Relaxed structures from a DFT study of atomic S adsorbed on β-Si3N4(0001) with 6.0 NH2 and 6.0 NH per nm²

They can include metastable forms and reference structures, such as a clean host or a free molecule. Learned potentials proposed many of the starting structures, and made any amorphous part.

A slab (H45N69SSi45), relaxed in r2SCAN+rVV10 with the first 60 atoms held:
160
Lattice="13.1581 0 0 -6.5791 11.3953 0 0 0 26" pbc="T T F"
H 10.907 0.976 5
H 6.859 1.361 5
H 1.971 1.461 5
H 4.328 4.775 5
H 0.28 5.159 5
H 8.55 5.26 5
H -2.251 8.573 5
H 6.859 8.957 5
H 1.971 9.058 5
H 4.546 1.866 5.36
H -0.657 2.727 5.36
H 9.268 3.005 5.359
H -2.033 5.664 5.36
H 5.922 6.525 5.36
H 2.689 6.803 5.359
H 4.546 9.463 5.36
H -0.657 10.323 5.36
H -3.89 10.602 5.359
N 8.772 0 6.197
Si 10.487 0.212 6.197
Si 7.731 1.379 6.197
Si 1.52 2.207 6.197
N -0.203 2.392 6.197
N 4.609 2.426 6.197
N 8.752 2.779 6.197
N 2.193 3.798 6.197
Si 3.908 4.011 6.197
Si 1.152 5.177 6.197
Si 8.099 6.006 6.197
N -1.97 6.225 6.197
N 6.376 6.191 6.197
N 2.173 6.577 6.197
N -4.386 7.597 6.197
Si -2.672 7.809 6.197
Si 7.731 8.975 6.197
Si 1.52 9.804 6.197
N -0.203 9.989 6.197
N 4.609 10.023 6.197
N -4.406 10.375 6.197
N 4.386 0 7.649
N 10.985 1.02 7.649
N 1.97 1.372 7.649
N 6.782 1.406 7.649
Si 5.059 1.591 7.649
Si -1.152 2.42 7.649
Si 9.251 3.586 7.649
N -2.193 3.799 7.649
N 4.406 4.818 7.649
N 0.203 5.205 7.649
N 8.549 5.171 7.649
Si -1.52 5.389 7.649
Si 5.427 6.218 7.649
Si 2.672 7.384 7.649
N 4.386 7.597 7.649
N -2.173 8.617 7.649
N 1.97 8.969 7.649
N 6.782 9.003 7.649
Si 5.059 9.188 7.649
Si -1.152 10.017 7.649
Si -3.908 11.183 7.649
N 8.772 -0.001 9.124
Si 10.491 0.203 9.101
Si 7.739 1.389 9.103
Si 1.503 2.205 9.107
N -0.221 2.391 9.095
N 4.621 2.416 9.096
N 8.758 2.793 9.095
N 2.193 3.796 9.121
Si 3.909 3.997 9.089
Si 1.155 5.183 9.103
Si 8.087 6.007 9.102
N -1.962 6.21 9.097
N 6.361 6.192 9.094
N 2.182 6.587 9.101
N -4.386 7.597 9.128
Si -2.664 7.796 9.103
Si 7.741 8.989 9.101
Si 1.505 9.807 9.102
N -0.22 9.984 9.097
N 4.618 10.014 9.093
N -4.398 10.392 9.098
N 4.399 4.817 10.542
Si 5.412 6.219 10.547
N 4.385 0 10.65
N 10.982 1.004 10.555
N 1.952 1.383 10.561
N 6.8 1.406 10.557
Si 5.084 1.58 10.551
Si -1.165 2.407 10.559
Si 9.242 3.599 10.559
N 0.215 5.201 10.556
N 8.521 5.173 10.559
Si -1.504 5.382 10.56
Si 2.668 7.407 10.553
N 4.388 7.608 10.644
N -2.173 8.597 10.559
N 1.958 8.983 10.561
N 6.796 9.012 10.555
Si 5.079 9.194 10.552
Si -1.17 10.002 10.557
Si -3.917 11.208 10.563
N 10.96 3.797 10.652
N -0.16 2.399 11.935
N 4.597 2.474 11.919
N 8.737 2.73 11.94
N -2.012 6.251 11.943
N 2.164 6.526 11.929
N -0.167 10.007 11.944
N 4.564 10.059 11.934
N -4.414 10.33 11.942
Si 10.473 0.237 12.024
Si 7.709 1.369 12.038
Si 1.532 2.194 12.05
Si 3.861 3.99 11.955
Si 1.135 5.163 12.029
Si 8.112 6.001 12.025
N 6.4 6.224 11.954
Si -2.688 7.82 12.023
Si 7.726 8.966 12.017
Si 1.527 9.819 12.017
N 2.186 3.802 12.149
N 8.77 0.003 12.18
N 8.762 7.592 12.175
H 9.474 2.72 12.643
H -2.409 5.618 12.636
H 6.122 6.989 12.576
H -3.671 10.303 12.638
H -0.505 10.695 12.618
H 4.359 1.888 12.713
H -0.524 3.018 12.655
H 4.238 9.418 12.65
H 2.445 6.996 12.781
H 5.454 5.118 13.252
N 10.912 1.121 13.436
N 6.727 1.279 13.448
N 8.65 5.173 13.438
N -2.268 8.726 13.431
N 6.714 8.877 13.421
N 2.029 1.457 13.493
N 4.494 4.803 13.454
N 0.194 5.107 13.459
N 2.016 8.966 13.462
H 11.888 1.294 13.626
H 8.299 4.238 13.595
H -1.299 8.967 13.576
H 6.108 9.666 13.595
H 1.879 0.491 13.723
H 3.966 5.645 13.672
H -0.498 5.811 13.658
H 6.132 2.046 13.755
H 1.359 8.278 13.807
H 7.204 0.888 14.249
H 2.58 1.986 14.161
H 2.249 9.592 14.222
H 10.402 0.894 14.277
H 0.648 4.744 14.285
H 8.583 5.72 14.286
H -2.711 8.425 14.287
H 7.206 8.614 14.264
S 4.449 3.703 14.901

A slab (H45N69SSi45), relaxed in r2SCAN+rVV10 with the first 60 atoms held:
160
Lattice="13.1581 0 0 -6.5791 11.3953 0 0 0 26" pbc="T T F"
H 10.907 0.976 5
H 6.859 1.361 5
H 1.971 1.461 5
H 4.328 4.775 5
H 0.28 5.159 5
H 8.55 5.26 5
H -2.251 8.573 5
H 6.859 8.957 5
H 1.971 9.058 5
H 4.546 1.866 5.36
H -0.657 2.727 5.36
H 9.268 3.005 5.359
H -2.033 5.664 5.36
H 5.922 6.525 5.36
H 2.689 6.803 5.359
H 4.546 9.463 5.36
H -0.657 10.323 5.36
H -3.89 10.602 5.359
N 8.772 0 6.197
Si 10.487 0.212 6.197
Si 7.731 1.379 6.197
Si 1.52 2.207 6.197
N -0.203 2.392 6.197
N 4.609 2.426 6.197
N 8.752 2.779 6.197
N 2.193 3.798 6.197
Si 3.908 4.011 6.197
Si 1.152 5.177 6.197
Si 8.099 6.006 6.197
N -1.97 6.225 6.197
N 6.376 6.191 6.197
N 2.173 6.577 6.197
N -4.386 7.597 6.197
Si -2.672 7.809 6.197
Si 7.731 8.975 6.197
Si 1.52 9.804 6.197
N -0.203 9.989 6.197
N 4.609 10.023 6.197
N -4.406 10.375 6.197
N 4.386 0 7.649
N 10.985 1.02 7.649
N 1.97 1.372 7.649
N 6.782 1.406 7.649
Si 5.059 1.591 7.649
Si -1.152 2.42 7.649
Si 9.251 3.586 7.649
N -2.193 3.799 7.649
N 4.406 4.818 7.649
N 0.203 5.205 7.649
N 8.549 5.171 7.649
Si -1.52 5.389 7.649
Si 5.427 6.218 7.649
Si 2.672 7.384 7.649
N 4.386 7.597 7.649
N -2.173 8.617 7.649
N 1.97 8.969 7.649
N 6.782 9.003 7.649
Si 5.059 9.188 7.649
Si -1.152 10.017 7.649
Si -3.908 11.183 7.649
N 8.773 0 9.129
Si 10.492 0.199 9.101
Si 7.737 1.39 9.104
Si 1.507 2.212 9.091
N -0.218 2.391 9.096
N 4.613 2.413 9.093
N 8.759 2.793 9.094
N 2.192 3.799 9.135
Si 3.917 4.001 9.105
Si 1.159 5.193 9.104
Si 8.084 6.009 9.102
N -1.959 6.213 9.094
N 6.359 6.193 9.095
N 2.182 6.592 9.097
N -4.387 7.599 9.128
Si -2.665 7.798 9.105
Si 7.735 8.986 9.103
Si 1.505 9.804 9.103
N -0.219 9.985 9.094
N 4.62 10.012 9.096
N -4.402 10.39 9.097
Si -1.178 2.413 10.547
N 10.991 1.004 10.556
N 1.953 1.374 10.554
N 6.794 1.416 10.556
Si 5.075 1.585 10.556
Si 9.238 3.608 10.556
N 10.961 3.803 10.645
N 4.403 4.809 10.558
N 0.219 5.217 10.562
N 8.532 5.182 10.555
Si -1.504 5.39 10.557
Si 5.416 6.21 10.558
Si 2.671 7.404 10.56
N -2.172 8.599 10.559
N 1.951 8.974 10.559
N 6.798 9.027 10.562
Si 5.077 9.19 10.561
Si -1.162 10 10.557
Si -3.9 11.191 10.552
N -2.191 11.391 10.634
N 4.389 7.603 10.65
N -0.168 2.443 11.937
N 4.55 2.449 11.919
N 8.742 2.732 11.932
N 6.423 6.223 11.937
N -2.011 6.252 11.937
N 2.184 6.526 11.944
N -0.161 10.017 11.939
N 4.563 10.059 11.942
Si 10.464 0.233 12.019
Si 7.715 1.369 12.027
Si 1.523 2.267 11.952
Si 3.919 4.021 12.029
Si 1.146 5.177 12.028
Si 8.119 6.014 12.022
Si -2.673 7.825 12.036
Si 7.725 8.96 12.027
Si 1.532 9.808 12.022
N -4.409 10.345 11.958
N 8.765 0.003 12.177
N 2.2 3.803 12.193
N -4.382 7.605 12.179
H 9.481 2.709 12.633
H -0.487 3.166 12.586
H -2.416 5.623 12.629
H 2.935 6.48 12.632
H 6.077 6.884 12.631
H 4.138 9.426 12.62
H -3.645 10.31 12.64
H -0.508 10.697 12.617
H 4.288 1.85 12.726
H 1.518 0.268 13.105
N 10.888 1.149 13.421
N 6.742 1.288 13.438
N 4.342 4.906 13.448
N 0.149 5.08 13.436
N 8.681 5.185 13.428
N -2.239 8.694 13.439
N 6.729 8.904 13.432
N 2.103 8.982 13.428
N 1.721 1.227 13.457
H 11.851 1.413 13.552
H 6.027 1.968 13.645
H 8.341 4.248 13.59
H 5.324 5.113 13.566
H -0.516 5.825 13.586
H 1.788 8.035 13.577
H -1.308 9.029 13.613
H 6.034 9.625 13.558
H 0.968 1.5 14.083
H 7.185 0.942 14.275
H 10.455 0.853 14.283
H 3.973 4.46 14.28
H 0.662 4.87 14.282
H 8.668 5.735 14.275
H -2.831 8.696 14.253
H 7.211 8.694 14.295
H 2.052 9.522 14.281
S 3.224 1.093 14.458

A slab (H45N69SSi45), relaxed in r2SCAN+rVV10 with the first 60 atoms held:
160
Lattice="13.1581 0 0 -6.5791 11.3953 0 0 0 26" pbc="T T F"
H 10.907 0.976 5
H 6.859 1.361 5
H 1.971 1.461 5
H 4.328 4.775 5
H 0.28 5.159 5
H 8.55 5.26 5
H -2.251 8.573 5
H 6.859 8.957 5
H 1.971 9.058 5
H 4.546 1.866 5.36
H -0.657 2.727 5.36
H 9.268 3.005 5.359
H -2.033 5.664 5.36
H 5.922 6.525 5.36
H 2.689 6.803 5.359
H 4.546 9.463 5.36
H -0.657 10.323 5.36
H -3.89 10.602 5.359
N 8.772 0 6.197
Si 10.487 0.212 6.197
Si 7.731 1.379 6.197
Si 1.52 2.207 6.197
N -0.203 2.392 6.197
N 4.609 2.426 6.197
N 8.752 2.779 6.197
N 2.193 3.798 6.197
Si 3.908 4.011 6.197
Si 1.152 5.177 6.197
Si 8.099 6.006 6.197
N -1.97 6.225 6.197
N 6.376 6.191 6.197
N 2.173 6.577 6.197
N -4.386 7.597 6.197
Si -2.672 7.809 6.197
Si 7.731 8.975 6.197
Si 1.52 9.804 6.197
N -0.203 9.989 6.197
N 4.609 10.023 6.197
N -4.406 10.375 6.197
N 4.386 0 7.649
N 10.985 1.02 7.649
N 1.97 1.372 7.649
N 6.782 1.406 7.649
Si 5.059 1.591 7.649
Si -1.152 2.42 7.649
Si 9.251 3.586 7.649
N -2.193 3.799 7.649
N 4.406 4.818 7.649
N 0.203 5.205 7.649
N 8.549 5.171 7.649
Si -1.52 5.389 7.649
Si 5.427 6.218 7.649
Si 2.672 7.384 7.649
N 4.386 7.597 7.649
N -2.173 8.617 7.649
N 1.97 8.969 7.649
N 6.782 9.003 7.649
Si 5.059 9.188 7.649
Si -1.152 10.017 7.649
Si -3.908 11.183 7.649
N 8.772 0.001 9.13
Si 10.493 0.202 9.103
Si 7.739 1.391 9.102
Si 1.506 2.207 9.102
N -0.219 2.393 9.094
N 4.618 2.412 9.095
N 8.761 2.793 9.095
N 2.193 3.799 9.125
Si 3.912 3.995 9.097
Si 1.158 5.188 9.102
Si 8.086 6.006 9.103
N -1.961 6.21 9.097
N 6.36 6.194 9.095
N 2.181 6.591 9.096
N -4.386 7.596 9.129
Si -2.665 7.795 9.102
Si 7.738 8.986 9.102
Si 1.504 9.806 9.101
N -0.221 9.986 9.097
N 4.617 10.011 9.094
N -4.401 10.389 9.095
N 10.991 1.003 10.557
N 1.955 1.378 10.553
N 6.795 1.416 10.555
Si 5.076 1.575 10.551
Si -1.159 2.408 10.558
Si 9.248 3.603 10.557
N 4.419 4.801 10.551
N 0.22 5.219 10.559
N 8.523 5.173 10.56
Si -1.502 5.386 10.562
Si 5.414 6.214 10.553
Si 2.664 7.406 10.554
N 4.382 7.6 10.646
N -2.173 8.594 10.56
N 1.95 8.978 10.557
N 6.792 9.01 10.555
Si 5.074 9.187 10.556
Si -1.167 9.998 10.558
Si -3.918 11.198 10.558
N -2.196 11.388 10.646
N -2.19 3.798 10.652
N -0.144 2.415 11.935
N 4.559 2.433 11.934
N 8.752 2.725 11.935
N -2.016 6.248 11.946
N 2.169 6.532 11.938
N -0.162 10.017 11.941
N 4.559 10.051 11.936
N -4.421 10.326 11.939
Si 10.475 0.229 12.021
Si 7.722 1.366 12.021
Si 1.552 2.209 12.023
Si 3.914 4.005 11.997
Si 1.154 5.159 12.018
Si 8.098 5.995 12.027
N 6.393 6.204 11.953
Si -2.695 7.817 12.022
Si 7.717 8.959 12.021
Si 1.533 9.809 12.02
N 8.77 0.002 12.186
N 2.214 3.806 12.15
N 8.757 7.587 12.179
H 4.146 1.805 12.622
H 9.495 2.702 12.633
H -0.492 3.075 12.629
H -2.43 5.614 12.628
H 6.074 6.895 12.632
H 4.157 9.416 12.624
H -3.683 10.31 12.642
H -0.505 10.691 12.623
H 2.881 6.567 12.663
N 10.922 1.127 13.428
N 6.722 1.309 13.431
N 2.122 1.425 13.439
N 0.175 5.067 13.434
N 8.663 5.167 13.436
N -2.259 8.723 13.429
N 6.714 8.882 13.425
N 2.085 8.978 13.435
H 11.904 1.318 13.568
H 6.089 2.085 13.571
H 8.288 4.238 13.573
H -0.498 5.793 13.625
H 1.72 8.05 13.595
H -1.278 8.925 13.56
H 6.057 9.633 13.579
H 1.794 0.509 13.699
S 4.636 4.978 13.826
H 2.323 2.035 14.22
H 10.482 0.815 14.282
H 7.231 1.098 14.279
H 0.633 4.724 14.265
H 8.539 5.715 14.277
H -2.686 8.394 14.284
H 7.19 8.62 14.276
H 2.041 9.535 14.277
N 3.559 4.096 14.922
H 2.948 4.779 15.36
H 4.15 3.726 15.659
